Relaxed structures from a DFT study of these cases:
- MoO2Cl2 adsorbed on a full inhibitor layer of 2,2,6,6-tetramethyl-3,5-heptanedione (enol) (bound by Hthd + OH* → C11H19O2* + H2O; 1.4 per nm²) on amorphous SiO2 with 4.1 OH per nm²
- the reaction O-H* + MoO2Cl2 → O-MoO2Cl* + HCl at a full inhibitor layer of 2,2,6,6-tetramethyl-3,5-heptanedione (enol) (bound by Hthd + OH* → C11H19O2* + H2O; 1.4 per nm²) on amorphous SiO2 with 4.1 OH per nm²
- MoO2Cl2 adsorbed on a full inhibitor layer of 2,2,6,6-tetramethyl-3,5-heptanedione (enol) (bound by Hthd + OH* → C11H19O2* + H2O; 1.4 per nm²), less one molecule per cell, on amorphous SiO2 with 4.1 OH per nm²
- the reaction O-H* + MoO2Cl2 → O-MoO2Cl* + HCl at a full inhibitor layer of 2,2,6,6-tetramethyl-3,5-heptanedione (enol) (bound by Hthd + OH* → C11H19O2* + H2O; 1.4 per nm²), less one molecule per cell, on amorphous SiO2 with 4.1 OH per nm²

They can include metastable forms and reference structures, such as a clean host or a free molecule. Learned potentials proposed many of the starting structures, and made any amorphous part.

A slab (C22Cl2H48MoO64Si29), relaxed in r2SCAN+rVV10 with the first 34 atoms held:
166
Lattice="12.0481 0 0 -0.1842 12.0409 0 0 0 27.5" pbc="T T F"
H 6.495 8.504 6
H 1.397 2.37 6.221
H 5.891 4.253 6.189
H 11.44 11.547 6.235
O 0.269 11.591 6.618
O 0.771 2.226 6.933
O 8.161 3.645 7.092
H 10.633 4.226 7.212
Si 6.606 3.958 7.436
Si 6.571 8.685 7.449
Si 0.771 0.764 7.654
O 7.192 10.182 7.743
H 2.94 4.14 7.884
Si 9.444 3.98 8.027
O 5.941 2.668 8.148
O 7.549 7.546 8.092
O 5.076 8.57 8.086
O 2.237 0.405 8.21
O 6.488 5.182 8.481
O 9.145 0.083 8.704
O 11.695 0.874 8.784
O 9.067 5.368 8.81
O 3.884 10.753 8.875
O 9.703 2.679 8.951
Si 7.654 6.183 8.968
Si 7.948 10.878 9
Si 3.326 0.06 9.347
Si 10.2 1.178 9.301
Si 4.285 9.267 9.312
O 8.806 9.659 9.647
O 2.968 8.441 9.835
O 6.863 11.426 10.101
O 5.329 9.28 10.562
O 2.308 11.819 10.685
Si 2.985 4.292 9.333
O 2.997 5.889 9.472
O 4.476 1.159 9.661
Si 5.353 2.521 9.66
O 4.351 3.733 9.99
O 1.759 3.607 10.151
O 7.326 6.449 10.533
Si 2.85 7.024 10.578
O 6.535 2.659 10.773
O 10.314 1.068 10.898
Si 9.191 9.493 11.223
O 1.415 6.797 11.306
O 10.674 10.025 11.492
O 11.733 3.205 11.643
O 4.133 7.036 11.585
Si 1.297 3.303 11.681
Si 7.084 11.501 11.704
O 9.052 3.163 11.772
O 8.99 7.985 11.757
Si 4.962 8.41 11.92
Si 10.434 2.287 11.974
Si 7.595 2.48 11.985
Si 7.656 7.087 11.976
Si 2.015 0.303 12.128
O 7.866 0.891 12.1
O 8.182 10.397 12.108
O 2.014 1.932 12.204
O 0.329 11.841 12.331
O 6.396 7.973 12.525
O 1.74 4.569 12.639
O 5.824 11.265 12.689
Si 1.217 6.109 12.766
Si 11.436 10.626 12.785
O 3.962 9.257 12.866
O 7.935 5.971 13.109
O 0.288 9.358 13.269
O 2.75 11.64 13.268
O 10.609 1.691 13.424
O 11.768 6.073 13.397
O 7.065 2.894 13.468
O 1.965 7.19 13.746
O 10.439 11.233 13.908
Si 3.365 10.301 13.953
H 5.316 5.671 14.259
Si 1.16 8.504 14.325
Si 5.928 11.323 14.339
H 7.983 10.399 14.446
Si 8.477 5.934 14.634
Si 10.288 0.643 14.686
O 6.157 0.832 14.763
H 2.542 1.85 14.816
Si 7.329 1.926 14.758
O 9.727 6.95 14.752
O 8.741 1.192 14.88
H 3.688 5.462 14.901
Si 11.286 6.554 14.884
O 2.265 9.537 14.885
O 7.13 10.409 14.894
O 4.551 10.742 14.938
O 8.893 4.402 15.011
H 1.279 3.07 15.074
C 4.749 5.363 15.138
H 5.41 8.033 15.169
H 4.961 4.311 15.34
H 9.766 4.317 15.429
O 0.095 7.86 15.375
O 11.608 1.384 15.528
C 2.08 2.508 15.553
O 7.289 6.461 15.604
H 3.757 7.836 15.777
H 2.839 3.214 15.894
O 11.472 5.314 15.92
C 4.811 7.713 16.021
H 7.677 3.57 16.14
O 7.071 2.8 16.153
O 9.789 11.679 16.179
H 9.715 8.717 16.349
C 0.394 0.844 16.374
C 5.072 6.238 16.362
H 3.075 0.137 16.69
C 6.547 6.121 16.665
C 1.567 1.718 16.76
H 10.997 5.46 16.762
H 8.359 9.748 16.816
H 5.047 8.367 16.864
C 10.68 11.18 16.948
C -0.055 11.666 16.967
H 3.136 5.915 17.218
C 9.224 9.204 17.19
C 2.715 0.912 17.37
H 0.215 3.317 17.379
O 6.432 0.47 17.48
C 4.179 5.822 17.528
O 9.369 5.856 17.473
H 3.548 1.587 17.572
H 0.676 11.223 17.62
C 1.011 2.707 17.808
H 4.356 4.787 17.825
H -0.114 8.843 17.814
C 7.055 5.813 17.888
H 8.877 8.426 17.868
C 10.185 10.141 17.927
Cl 9.25 2.457 18.054
H 1.82 3.368 18.127
H 2.436 0.446 18.318
Mo 6.994 1.851 18.253
C 8.447 5.806 18.292
H 4.322 6.468 18.398
O 5.712 2.923 18.473
C 11.329 9.356 18.565
H 8.543 11.397 18.562
H 0.626 2.18 18.683
H 6.322 5.621 18.655
C 9.406 10.907 19.008
H 10.91 8.601 19.231
H -0.07 9.993 19.169
H 10.816 6.428 19.517
H 10.022 11.661 19.503
H 10.591 4.684 19.654
C 8.746 5.815 19.803
H 9.043 10.209 19.764
H 8.805 8 19.885
C 10.247 5.651 20.027
H 7.207 7.323 20.21
H 8.382 3.724 20.288
Cl 7.258 1.095 20.391
H 6.926 4.723 20.4
C 8.278 7.172 20.358
C 8.004 4.707 20.56
H 10.467 5.705 21.095
H 8.483 7.209 21.43
H 8.177 4.837 21.631

A slab (C22Cl2H48MoO64Si29), relaxed in r2SCAN+rVV10 with the first 34 atoms held:
166
Lattice="12.0481 0 0 -0.1842 12.0409 0 0 0 27.5" pbc="T T F"
H 6.495 8.504 6
H 1.397 2.37 6.221
H 5.891 4.253 6.189
H 11.44 11.547 6.235
O 0.269 11.591 6.618
O 0.771 2.226 6.933
O 8.161 3.645 7.092
H 10.633 4.226 7.212
Si 6.606 3.958 7.436
Si 6.571 8.685 7.449
Si 0.771 0.764 7.654
O 7.192 10.182 7.743
H 2.94 4.14 7.884
Si 9.444 3.98 8.027
O 5.941 2.668 8.148
O 7.549 7.546 8.092
O 5.076 8.57 8.086
O 2.237 0.405 8.21
O 6.488 5.182 8.481
O 9.145 0.083 8.704
O 11.695 0.874 8.784
O 9.067 5.368 8.81
O 3.884 10.753 8.875
O 9.703 2.679 8.951
Si 7.654 6.183 8.968
Si 7.948 10.878 9
Si 3.326 0.06 9.347
Si 10.2 1.178 9.301
Si 4.285 9.267 9.312
O 8.806 9.659 9.647
O 2.968 8.441 9.835
O 6.863 11.426 10.101
O 5.329 9.28 10.562
O 2.308 11.819 10.685
Si 2.995 4.293 9.339
O 3.003 5.889 9.485
O 4.478 1.159 9.665
Si 5.361 2.517 9.661
O 4.363 3.733 9.993
O 1.775 3.609 10.169
O 7.314 6.47 10.518
Si 2.852 7.027 10.59
O 6.563 2.656 10.757
O 10.316 1.05 10.894
Si 9.203 9.498 11.218
O 1.42 6.8 11.321
O 10.686 10.033 11.48
O 11.74 3.18 11.633
O 4.138 7.042 11.593
Si 1.304 3.302 11.695
O 9.024 7.982 11.728
Si 7.091 11.484 11.718
O 9.079 3.132 11.882
Si 4.98 8.406 11.922
O 7.914 0.871 12.049
Si 10.474 2.233 11.988
Si 7.588 2.439 11.993
Si 7.682 7.103 11.952
Si 2.019 0.304 12.128
O 8.176 10.371 12.101
O 2.025 1.934 12.223
O 0.329 11.849 12.318
O 6.418 7.97 12.519
O 1.695 4.572 12.664
Si 1.182 6.119 12.78
Si 11.465 10.61 12.77
O 5.863 11.325 12.768
O 4.005 9.26 12.887
O 8.007 5.961 13.026
O 0.353 9.365 13.227
O 2.749 11.622 13.259
O 10.701 1.633 13.432
O 11.719 6.139 13.381
O 7.013 2.845 13.451
H 9.258 3.876 13.559
O 1.953 7.169 13.777
O 10.477 11.178 13.923
Si 3.378 10.298 13.959
Si 1.159 8.501 14.331
Si 5.934 11.395 14.425
O 9.267 4.225 14.467
H 5.006 5.343 14.47
Si 8.583 5.69 14.512
Si 10.244 0.578 14.64
O 8.721 1.166 14.763
Si 7.337 1.994 14.83
O 6.16 0.884 14.931
Si 11.291 6.532 14.926
O 9.687 6.801 14.928
H 5.63 7.731 14.917
O 2.286 9.519 14.894
O 7.117 10.478 15.016
O 4.539 10.776 14.957
H 2.318 1.215 15.071
H 1.329 2.684 15.193
O 0.042 7.904 15.347
H 7.943 10.874 15.332
H 3.491 5.457 15.375
O 7.252 5.825 15.446
C 4.56 5.251 15.46
O 11.478 1.211 15.641
C 2.002 2.021 15.735
H 4.072 7.948 15.732
H 4.699 4.224 15.803
C 5.118 7.672 15.876
H 2.893 2.584 16.017
O 11.709 5.384 15.979
O 9.512 11.529 16.109
O 7.242 2.906 16.154
H 8.01 3.477 16.313
H 10.945 4.929 16.379
H 8.677 9.041 16.384
C 5.186 6.249 16.452
H 5.578 8.401 16.546
C 6.645 5.894 16.615
C 0.082 0.707 16.651
C 1.347 1.463 17.004
O 9.264 4.797 17.044
H 10.205 8.431 17.03
C 10.18 11.169 17.132
H 2.405 11.721 17.164
C 9.252 8.889 17.297
H 0.205 3.279 17.386
C 11.461 11.684 17.386
H 3.368 6.443 17.564
H 7.49 10.978 17.589
C 2.346 0.574 17.745
C 7.256 5.699 17.822
C 4.413 6.196 17.766
H 3.274 1.13 17.896
C 0.913 2.635 17.907
H 8.696 8.194 17.933
C 8.595 5.23 18.002
O 1.529 8.831 17.955
C 9.477 10.199 18.065
H 1.791 3.236 18.157
H 4.437 5.2 18.216
H -0.023 11.324 18.229
H 4.8 6.914 18.494
C 8.125 10.816 18.459
H 11.247 5.274 18.607
H 1.979 0.272 18.727
H 6.656 5.875 18.698
H 0.461 2.275 18.834
Cl 4.431 9.9 18.932
H 9.923 3.138 18.984
H 8.26 11.769 18.976
H 10.579 6.828 19.106
H 11.235 9.42 19.077
H 7.611 10.13 19.137
C 10.29 9.905 19.323
C 9.215 5.151 19.402
C 10.621 5.765 19.35
Mo 2.378 9.097 19.374
C 9.32 3.653 19.734
H 8.332 3.185 19.76
H 10.503 10.807 19.901
H 9.723 9.224 19.961
H 8.224 6.911 20.226
O 1.512 10.254 20.229
H 11.098 5.659 20.328
C 8.393 5.861 20.476
H 7.423 5.384 20.635
Cl 2.413 7.205 20.598
H 9.789 3.524 20.712
H 8.932 5.827 21.425

A slab (C22Cl2H48MoO64Si29), relaxed in r2SCAN+rVV10 with the first 34 atoms held:
166
Lattice="12.0481 0 0 -0.1842 12.0409 0 0 0 27.5" pbc="T T F"
H 6.495 8.504 6
H 1.397 2.37 6.221
H 5.891 4.253 6.189
H 11.44 11.547 6.235
O 0.269 11.591 6.618
O 0.771 2.226 6.933
O 8.161 3.645 7.092
H 10.633 4.226 7.212
Si 6.606 3.958 7.436
Si 6.571 8.685 7.449
Si 0.771 0.764 7.654
O 7.192 10.182 7.743
H 2.94 4.14 7.884
Si 9.444 3.98 8.027
O 5.941 2.668 8.148
O 7.549 7.546 8.092
O 5.076 8.57 8.086
O 2.237 0.405 8.21
O 6.488 5.182 8.481
O 9.145 0.083 8.704
O 11.695 0.874 8.784
O 9.067 5.368 8.81
O 3.884 10.753 8.875
O 9.703 2.679 8.951
Si 7.654 6.183 8.968
Si 7.948 10.878 9
Si 3.326 0.06 9.347
Si 10.2 1.178 9.301
Si 4.285 9.267 9.312
O 8.806 9.659 9.647
O 2.968 8.441 9.835
O 6.863 11.426 10.101
O 5.329 9.28 10.562
O 2.308 11.819 10.685
Si 2.981 4.296 9.334
O 2.993 5.893 9.471
O 4.475 1.161 9.662
Si 5.351 2.523 9.658
O 4.346 3.734 9.991
O 1.755 3.616 10.158
O 7.333 6.446 10.538
Si 2.85 7.025 10.581
O 6.537 2.673 10.763
O 10.313 1.061 10.899
Si 9.206 9.497 11.219
O 1.415 6.795 11.312
O 10.696 10.023 11.473
O 4.137 7.035 11.583
O 11.738 3.192 11.655
Si 1.3 3.305 11.689
Si 7.092 11.488 11.711
O 9.06 3.16 11.762
O 9.003 7.986 11.75
Si 4.964 8.41 11.919
Si 10.435 2.278 11.976
Si 7.598 2.487 11.97
Si 7.665 7.097 11.978
Si 2.024 0.311 12.128
O 7.843 0.897 12.102
O 8.213 10.412 12.092
O 2.03 1.94 12.208
O 0.335 11.856 12.328
O 6.399 7.978 12.523
O 1.727 4.571 12.653
O 5.844 11.227 12.71
Si 1.209 6.114 12.773
Si 11.454 10.625 12.767
O 3.956 9.253 12.861
O 7.94 5.995 13.131
O 0.32 9.362 13.237
O 2.764 11.645 13.259
O 10.596 1.683 13.431
O 11.756 6.088 13.406
O 7.083 2.928 13.453
O 1.97 7.188 13.75
Si 3.375 10.306 13.946
O 10.467 11.218 13.905
H 5.311 5.603 14.297
Si 1.175 8.516 14.311
Si 5.94 11.344 14.359
Si 10.251 0.607 14.656
O 6.121 0.872 14.726
Si 7.314 1.942 14.73
Si 8.465 5.986 14.66
O 9.715 7.006 14.777
O 8.708 1.165 14.867
H 3.678 5.419 14.938
Si 11.272 6.594 14.884
O 2.273 9.549 14.881
O 7.176 10.49 14.912
O 4.56 10.74 14.933
H 2.47 1.445 14.975
H 1.33 2.804 15.055
O 8.882 4.46 15.076
H 5.383 8.005 15.129
C 4.737 5.328 15.184
H 4.946 4.283 15.426
O 0.099 7.889 15.358
H 7.916 10.873 15.402
H 9.768 4.386 15.471
O 11.503 1.305 15.591
C 2.055 2.22 15.621
O 7.273 6.508 15.631
H 3.73 7.813 15.738
H 2.874 2.879 15.919
O 11.441 5.363 15.938
C 4.783 7.708 15.989
O 7.084 2.816 16.13
H 7.705 3.579 16.11
O 9.634 11.538 16.14
C 5.056 6.247 16.379
C 0.219 0.776 16.515
H 8.759 8.978 16.577
C 6.532 6.153 16.687
H 10.983 5.529 16.785
H 5.01 8.391 16.811
C 1.426 1.612 16.881
C 10.445 11.117 17.028
H 2.63 11.976 17.059
H 0.166 3.354 17.245
H 3.12 5.952 17.243
C 11.739 11.652 17.158
H 11.272 8.517 17.33
O 6.433 0.446 17.394
C 8.633 9.471 17.542
H 7.842 10.216 17.453
C 2.483 0.803 17.635
C 4.163 5.865 17.556
O 9.36 5.968 17.555
H 3.353 1.44 17.808
C 0.899 2.75 17.781
H 4.336 4.838 17.881
C 7.036 5.842 17.912
H 0.352 11.253 17.907
C 9.939 10.097 18.028
Cl 9.203 2.416 18.077
H 1.736 3.393 18.061
Mo 6.93 1.839 18.191
C 8.419 5.846 18.344
H 8.3 8.721 18.258
C 10.995 9.009 18.259
O 5.617 2.881 18.377
H 4.307 6.535 18.407
H 2.127 0.466 18.611
H 0.442 2.355 18.691
H 6.295 5.628 18.666
H 11.9 9.4 18.727
H 10.578 8.258 18.929
H 8.968 11.647 19.224
C 9.698 10.851 19.35
H 10.476 4.55 19.698
H 10.791 6.285 19.67
H 10.621 11.29 19.734
C 8.683 5.761 19.864
C 10.169 5.511 20.117
H 8.883 7.924 20.127
H 9.311 10.153 20.097
H 8.189 3.67 20.207
Cl 7.117 1.062 20.333
H 7.22 7.343 20.274
H 6.797 4.749 20.405
C 7.874 4.653 20.548
C 8.264 7.104 20.489
H 10.359 5.492 21.192
H 8.063 4.694 21.624
H 8.383 7.046 21.574

A slab (C22H48O62Si29), relaxed in r2SCAN+rVV10 with the first 34 atoms held:
161
Lattice="12.0481 0 0 -0.1842 12.0409 0 0 0 30" pbc="T T F"
H 6.495 8.504 6
H 1.397 2.37 6.221
H 5.891 4.253 6.189
H 11.44 11.547 6.236
O 0.269 11.591 6.618
O 0.771 2.226 6.933
O 8.161 3.645 7.092
H 10.633 4.226 7.212
Si 6.606 3.958 7.436
Si 6.571 8.685 7.449
Si 0.771 0.764 7.654
O 7.192 10.182 7.744
H 2.94 4.14 7.884
Si 9.444 3.98 8.027
O 5.941 2.668 8.148
O 7.549 7.546 8.092
O 5.076 8.57 8.086
O 2.237 0.405 8.21
O 6.488 5.182 8.481
O 9.145 0.083 8.704
O 11.695 0.874 8.784
O 9.067 5.368 8.81
O 3.884 10.753 8.875
O 9.703 2.679 8.951
Si 7.654 6.183 8.968
Si 7.948 10.878 9.001
Si 3.326 0.06 9.346
Si 10.2 1.178 9.301
Si 4.285 9.267 9.312
O 8.806 9.659 9.647
O 2.968 8.441 9.835
O 6.863 11.426 10.101
O 5.329 9.28 10.562
O 2.308 11.819 10.685
Si 2.994 4.288 9.336
O 3.014 5.886 9.467
O 4.477 1.156 9.659
Si 5.363 2.513 9.665
O 4.359 3.727 9.994
O 1.766 3.614 10.163
O 7.311 6.458 10.523
Si 2.859 7.02 10.572
O 6.543 2.628 10.781
O 10.321 1.071 10.898
Si 9.187 9.489 11.221
O 1.423 6.793 11.296
O 10.665 10.032 11.498
O 4.139 7.034 11.583
O 11.731 3.202 11.652
Si 1.294 3.303 11.689
O 8.997 7.977 11.744
Si 7.084 11.501 11.705
O 9.047 3.151 11.807
Si 4.969 8.405 11.918
Si 10.433 2.279 11.989
Si 7.591 2.453 12.013
Si 7.658 7.087 11.962
Si 2.012 0.302 12.127
O 7.909 0.869 12.1
O 8.157 10.368 12.11
O 2.014 1.932 12.211
O 0.323 11.848 12.335
O 6.403 7.971 12.524
O 1.723 4.572 12.653
O 5.818 11.306 12.694
Si 1.209 6.118 12.757
Si 11.426 10.637 12.789
O 3.978 9.249 12.875
O 7.945 5.955 13.069
O 0.291 9.38 13.276
O 2.746 11.623 13.26
O 10.635 1.678 13.437
O 11.749 6.112 13.361
O 7.021 2.838 13.479
O 1.953 7.196 13.744
O 10.413 11.228 13.906
Si 3.373 10.294 13.954
H 5.268 5.78 14.141
Si 1.157 8.514 14.326
H 7.92 10.257 14.306
Si 5.941 11.322 14.345
Si 8.494 5.909 14.587
Si 10.25 0.633 14.687
O 9.709 6.97 14.733
H 3.677 5.388 14.79
O 7.129 10.355 14.847
O 6.21 0.786 14.875
O 8.76 1.275 14.929
H 2.645 1.422 14.891
Si 7.31 1.971 14.851
O 8.94 4.389 14.934
Si 11.272 6.578 14.854
O 2.278 9.528 14.892
O 4.554 10.744 14.941
H 1.445 2.726 15
H 5.029 4.267 15.031
C 4.748 5.321 14.982
H 9.846 4.284 15.262
O 0.081 7.875 15.37
H 5.308 7.996 15.367
O 7.265 6.404 15.544
O 11.572 1.29 15.587
C 2.186 2.153 15.556
H 2.971 2.834 15.889
O 11.482 5.322 15.868
H 3.668 7.641 15.931
O 6.955 2.831 16.176
C 4.727 7.536 16.166
O 9.687 11.61 16.174
H 7.512 3.604 16.306
C 5.063 6.041 16.305
C 0.345 0.664 16.386
C 6.548 5.954 16.573
H 9.308 8.586 16.577
H 10.973 5.445 16.696
C 1.562 1.475 16.782
H 8.108 9.83 16.935
C 10.547 11.068 16.936
C -0.153 11.477 16.936
H 2.751 11.823 16.882
H 3.166 5.509 17.149
H 4.932 8.079 17.092
H 0.343 3.228 17.208
C 4.221 5.424 17.419
O 9.385 5.875 17.364
C 8.907 9.228 17.362
C 2.617 0.629 17.493
H 4.453 4.364 17.55
H 0.56 10.983 17.571
H 3.498 1.247 17.678
C 1.034 2.568 17.734
C 7.089 5.512 17.743
H 11.62 8.655 17.821
C 10.001 10.105 17.977
H 1.875 3.167 18.089
C 8.488 5.448 18.098
H 8.491 8.581 18.138
H 4.361 5.939 18.372
H 2.263 0.256 18.456
H 6.387 5.144 18.472
H 0.53 2.131 18.599
H 8.793 2.781 18.641
C 11.09 9.222 18.589
H 8.586 11.619 18.651
H 10.86 4.241 18.878
C 9.381 10.999 19.069
H 11.814 9.796 19.17
H 7.26 3.286 19.344
H 10.618 8.508 19.267
C 8.841 4.809 19.448
C 8.343 3.355 19.454
H 10.132 11.649 19.525
C 10.354 4.828 19.645
H 10.748 5.845 19.604
H 8.953 10.366 19.85
H 8.621 2.882 20.399
H 7.082 5.589 20.503
H 10.602 4.399 20.618
C 8.17 5.606 20.576
H 8.495 6.649 20.562
H 8.449 5.177 21.541

A slab (C22H48O62Si29), relaxed in r2SCAN+rVV10 with the first 34 atoms held:
161
Lattice="12.0481 0 0 -0.1842 12.0409 0 0 0 30" pbc="T T F"
H 6.495 8.504 6
H 1.397 2.37 6.221
H 5.891 4.253 6.189
H 11.44 11.547 6.236
O 0.269 11.591 6.618
O 0.771 2.226 6.933
O 8.161 3.645 7.092
H 10.633 4.226 7.212
Si 6.606 3.958 7.436
Si 6.571 8.685 7.449
Si 0.771 0.764 7.654
O 7.192 10.182 7.744
H 2.94 4.14 7.884
Si 9.444 3.98 8.027
O 5.941 2.668 8.148
O 7.549 7.546 8.092
O 5.076 8.57 8.086
O 2.237 0.405 8.21
O 6.488 5.182 8.481
O 9.145 0.083 8.704
O 11.695 0.874 8.784
O 9.067 5.368 8.81
O 3.884 10.753 8.875
O 9.703 2.679 8.951
Si 7.654 6.183 8.968
Si 7.948 10.878 9.001
Si 3.326 0.06 9.346
Si 10.2 1.178 9.301
Si 4.285 9.267 9.312
O 8.806 9.659 9.647
O 2.968 8.441 9.835
O 6.863 11.426 10.101
O 5.329 9.28 10.562
O 2.308 11.819 10.685
Si 2.99 4.29 9.335
O 3.008 5.888 9.465
O 4.475 1.158 9.66
Si 5.359 2.516 9.663
O 4.354 3.729 9.992
O 1.762 3.618 10.165
O 7.315 6.458 10.525
Si 2.86 7.021 10.573
O 6.54 2.644 10.774
O 10.325 1.072 10.899
Si 9.197 9.493 11.219
O 1.425 6.793 11.3
O 10.683 10.029 11.48
O 4.143 7.031 11.58
O 11.734 3.201 11.661
Si 1.298 3.305 11.692
O 9.009 7.977 11.736
Si 7.093 11.49 11.714
O 9.048 3.156 11.794
Si 4.974 8.402 11.916
Si 10.43 2.284 11.983
Si 7.591 2.46 11.998
Si 7.668 7.095 11.96
Si 2.021 0.306 12.127
O 7.894 0.878 12.089
O 8.182 10.38 12.096
O 2.022 1.936 12.213
O 0.332 11.853 12.336
O 6.406 7.97 12.523
O 1.724 4.572 12.658
O 5.844 11.283 12.73
Si 1.211 6.117 12.76
Si 11.442 10.628 12.771
O 3.974 9.244 12.868
O 7.959 5.962 13.069
O 0.308 9.371 13.253
O 2.76 11.628 13.254
O 10.617 1.688 13.441
O 11.751 6.115 13.367
O 7.032 2.86 13.467
O 1.962 7.19 13.748
Si 3.381 10.295 13.945
O 10.441 11.222 13.898
H 5.289 5.765 14.133
Si 1.168 8.515 14.316
Si 5.943 11.352 14.382
Si 10.213 0.609 14.64
Si 8.503 5.914 14.586
Si 7.291 1.979 14.83
H 3.686 5.394 14.766
O 9.713 6.979 14.75
O 6.145 0.84 14.869
O 8.704 1.19 14.886
H 2.451 1.297 14.948
O 8.971 4.395 14.926
Si 11.276 6.59 14.857
O 2.28 9.535 14.884
O 7.146 10.443 14.931
O 4.557 10.732 14.939
H 5.023 4.26 15.027
C 4.755 5.316 14.97
H 1.31 2.652 15.059
H 9.877 4.31 15.264
H 7.946 10.817 15.324
O 0.087 7.889 15.363
H 5.318 7.995 15.363
O 7.268 6.388 15.544
C 2.039 2.058 15.609
O 11.435 1.247 15.65
H 2.86 2.712 15.912
O 11.492 5.337 15.878
H 3.67 7.638 15.904
O 9.562 11.468 16.135
O 7.028 2.852 16.167
H 7.627 3.603 16.244
C 4.725 7.533 16.153
C 5.061 6.037 16.295
C 0.185 0.626 16.481
H 8.947 8.655 16.531
C 6.543 5.954 16.574
H 10.981 5.457 16.704
C 1.415 1.425 16.859
C 10.388 10.98 16.966
C 11.714 11.457 17.047
H 2.575 11.753 16.972
H 3.159 5.496 17.121
H 4.917 8.073 17.083
H 7.824 9.838 17.21
H 0.219 3.198 17.265
C 4.211 5.421 17.403
O 9.377 5.86 17.376
C 8.674 9.199 17.436
H 4.45 4.363 17.54
C 2.46 0.572 17.575
H 3.352 1.177 17.747
H 11.386 8.48 17.662
H 0.36 10.986 17.72
C 0.921 2.549 17.791
C 7.075 5.542 17.758
C 9.854 9.995 17.995
H 1.775 3.154 18.102
C 8.47 5.482 18.125
H 8.356 8.467 18.181
H 4.336 5.941 18.355
H 2.108 0.217 18.546
H 6.366 5.195 18.492
C 10.937 9.032 18.488
H 0.44 2.142 18.684
H 8.638 2.851 18.849
H 8.593 11.563 18.844
H 10.792 4.228 18.972
H 11.728 9.54 19.042
H 10.476 8.311 19.166
C 9.364 10.864 19.173
C 8.806 4.923 19.514
H 7.157 3.472 19.571
C 8.245 3.498 19.637
H 10.76 5.879 19.59
H 10.184 11.43 19.62
C 10.319 4.887 19.702
H 8.935 10.213 19.939
H 7.091 5.869 20.5
H 8.557 6.856 20.488
H 8.536 3.076 20.602
C 8.178 5.835 20.579
H 10.557 4.513 20.7
H 8.434 5.466 21.575
